Relaxed surfaces of B4C36Zr21Sc15 (Cm)

Miller indices refer to the conventional cell with roughly a = 9.4 Å, b = 9.4 Å, c = 21.9 Å, beta = 90.1°. A slab's termination, or an adsorbate's site, needn't be the most stable one. Unless it was free, the lattice is the bulk crystal's, which may come from another functional.

A (001) slab with F added as an adsorbate (B4C36FSc15Zr21), relaxed in r2SCAN with the first 40 atoms held:
77
Lattice="6.6493 0 0 -0.0005 6.6493 0 0 0 34.6782" pbc="T T F"
Sc 1.662 1.662 6.295
Sc 4.986 1.662 6.308
C 3.346 3.346 6.333
C 6.627 3.346 6.334
Sc 1.661 4.986 6.308
Zr 4.986 4.986 6.31
C 3.346 6.627 6.334
C 6.626 6.627 6.333
Zr 0.006 0.006 8.599
Zr 3.317 0.006 8.599
C 1.662 1.662 8.65
Zr 0.006 3.317 8.599
Zr 3.317 3.317 8.599
C 4.986 4.987 8.615
C 4.986 1.662 8.668
C 1.662 4.987 8.668
C 3.324 -0.001 11.009
Zr 1.662 1.662 10.969
Zr 4.986 1.662 10.961
C -0.001 3.324 11.009
C 3.324 3.324 11.007
Zr 1.661 4.986 10.961
Zr 4.986 4.986 10.967
C 6.648 6.648 11.007
Zr -0.001 -0.001 13.322
Zr 3.324 -0.001 13.322
Zr -0.001 3.324 13.322
Zr 3.324 3.324 13.322
C 1.662 1.662 13.373
C 4.986 1.662 13.383
C 1.662 4.986 13.383
C 4.986 4.986 13.372
C -0.001 -0.001 15.742
C 3.324 -0.001 15.741
Zr 1.661 1.661 15.676
Zr 4.987 1.661 15.674
C -0.001 3.324 15.741
C 3.324 3.324 15.739
Zr 1.661 4.987 15.674
Zr 4.987 4.987 15.676
Sc 3.324 -0.001 17.946
Sc -0.001 3.324 17.946
Sc 3.324 3.324 17.943
Sc 6.648 6.649 17.957
C 1.665 1.665 18.105
C 4.982 1.665 18.131
C 1.665 4.983 18.131
C 4.982 4.983 18.104
B 1.653 1.653 19.567
B 4.992 1.653 19.593
B 1.652 4.992 19.593
B 4.991 4.991 19.565
C 1.647 1.647 21.018
C 4.992 1.648 21.049
C 1.648 4.992 21.049
C 4.993 4.994 21.017
Sc 3.32 3.32 21.3
Sc 6.645 3.321 21.341
Sc 3.32 6.645 21.341
Zr 6.645 6.645 21.336
C 3.32 3.321 23.426
C 6.644 6.645 23.409
C 6.645 3.32 23.478
C 3.32 6.645 23.478
Sc 1.673 1.673 23.594
Zr 4.95 1.691 23.617
Zr 1.69 4.951 23.617
Sc 4.968 4.968 23.594
C 1.657 1.657 25.847
C 4.987 1.654 25.797
C 1.653 4.987 25.797
C 4.983 4.984 25.846
Sc 6.645 3.321 25.876
Sc 3.32 6.645 25.876
Sc 6.645 6.645 25.885
Zr 3.32 3.32 26.146
F 3.321 3.321 28.086

A (001) slab with F added as an adsorbate (B4C36FSc15Zr21), relaxed in r2SCAN with the first 40 atoms held:
77
Lattice="6.6493 0 0 -0.0005 6.6493 0 0 0 34.6782" pbc="T T F"
Sc 1.662 1.662 6.295
Sc 4.986 1.662 6.308
C 3.346 3.346 6.333
C 6.627 3.346 6.334
Sc 1.661 4.986 6.308
Zr 4.986 4.986 6.31
C 3.346 6.627 6.334
C 6.626 6.627 6.333
Zr 0.006 0.006 8.599
Zr 3.317 0.006 8.599
C 1.662 1.662 8.65
Zr 0.006 3.317 8.599
Zr 3.317 3.317 8.599
C 4.986 4.987 8.615
C 4.986 1.662 8.668
C 1.662 4.987 8.668
C 3.324 -0.001 11.009
Zr 1.662 1.662 10.969
Zr 4.986 1.662 10.961
C -0.001 3.324 11.009
C 3.324 3.324 11.007
Zr 1.661 4.986 10.961
Zr 4.986 4.986 10.967
C 6.648 6.648 11.007
Zr -0.001 -0.001 13.322
Zr 3.324 -0.001 13.322
Zr -0.001 3.324 13.322
Zr 3.324 3.324 13.322
C 1.662 1.662 13.373
C 4.986 1.662 13.383
C 1.662 4.986 13.383
C 4.986 4.986 13.372
C -0.001 -0.001 15.742
C 3.324 -0.001 15.741
Zr 1.661 1.661 15.676
Zr 4.987 1.661 15.674
C -0.001 3.324 15.741
C 3.324 3.324 15.739
Zr 1.661 4.987 15.674
Zr 4.987 4.987 15.676
Sc 3.324 3.324 17.946
Sc 6.648 3.324 17.944
Sc 3.323 6.648 17.944
Sc 6.648 6.648 17.957
C 1.666 1.666 18.103
C 4.982 1.666 18.133
C 1.665 4.982 18.133
C 4.982 4.982 18.104
B 1.655 1.655 19.565
B 4.988 1.657 19.595
B 1.657 4.988 19.595
B 4.99 4.99 19.566
C 1.657 1.657 21.018
C 4.986 4.987 21.018
C 4.983 1.66 21.053
C 1.66 4.983 21.053
Sc 3.322 3.322 21.34
Sc 6.646 3.322 21.336
Sc 3.322 6.647 21.336
Zr 6.646 6.646 21.286
C 6.646 6.646 23.338
C 3.321 3.322 23.499
C 6.646 3.322 23.475
C 3.321 6.646 23.475
Sc 1.657 1.657 23.584
Zr 4.993 1.65 23.604
Zr 1.65 4.993 23.604
Sc 4.986 4.987 23.584
C 1.715 1.715 25.84
C 4.935 1.708 25.783
C 1.707 4.935 25.783
C 4.928 4.929 25.84
Zr 3.321 3.322 25.856
Sc 6.646 3.322 25.865
Sc 3.321 6.646 25.865
Sc 6.646 6.646 26.204
F 6.646 6.647 28.056

A (001) slab with F added as an adsorbate (B4C36FSc15Zr21), relaxed in r2SCAN with the first 36 atoms held:
77
Lattice="6.6493 0 0 -0.0005 6.6493 0 0 0 34.6782" pbc="T T F"
Sc 0 0 6.316
C 1.684 1.684 6.33
Zr 3.325 3.325 6.328
C 4.964 4.965 6.33
Sc 3.325 0 6.352
C 4.968 1.682 6.403
Sc 0 3.325 6.352
C 1.681 4.968 6.403
Sc 1.666 1.666 8.607
Zr 4.979 1.67 8.598
Zr 1.67 4.979 8.598
Sc 4.983 4.984 8.607
C 3.325 0 8.722
C 0 3.325 8.722
C 3.325 3.325 8.678
C 0 0 8.773
Zr 0 0 10.857
Sc 3.325 0 10.852
Sc 0 3.325 10.852
Sc 3.325 3.325 10.86
C 4.993 1.656 11.13
C 1.656 4.994 11.13
C 1.656 1.656 11.159
C 4.994 4.995 11.16
B 1.656 1.656 12.612
B 4.993 1.656 12.588
B 1.656 4.993 12.588
B 4.992 4.993 12.613
C 1.665 1.666 14.074
C 4.982 1.666 14.05
C 1.665 4.982 14.05
C 4.982 4.982 14.075
Sc -0.001 -0.001 14.223
Sc 3.324 -0.001 14.232
Sc -0.001 3.324 14.232
Sc 3.324 3.324 14.236
C -0.001 -0.001 16.433
C 3.324 -0.001 16.435
C -0.001 3.324 16.435
C 3.324 3.324 16.438
Zr 1.661 1.661 16.505
Zr 4.987 1.661 16.508
Zr 1.661 4.987 16.508
Zr 4.987 4.987 16.505
C 1.662 1.662 18.795
C 4.986 1.662 18.793
C 1.661 4.986 18.793
C 4.986 4.986 18.796
Zr 0 0 18.859
Zr 3.323 0 18.86
Zr 0 3.323 18.86
Zr 3.323 3.323 18.859
C 0.001 0.001 21.164
C 3.322 0.001 21.164
Zr 1.662 1.662 21.227
Zr 4.986 1.662 21.225
C 0.001 3.322 21.164
C 3.322 3.322 21.164
Zr 1.661 4.986 21.225
Zr 4.986 4.986 21.222
C 1.662 1.662 23.525
C 4.986 1.662 23.521
C 1.661 4.986 23.521
C 4.986 4.986 23.505
Zr 3.331 3.331 23.599
Zr 6.641 3.331 23.599
Zr 3.331 6.642 23.599
Zr 6.641 6.642 23.599
C 0 0 25.836
C 3.324 0 25.836
C -0.001 3.324 25.836
C 3.323 3.324 25.836
Sc 1.662 1.662 25.891
Sc 4.986 1.662 25.91
Sc 1.661 4.986 25.91
Zr 4.986 4.986 26.135
F 4.986 4.986 28.082
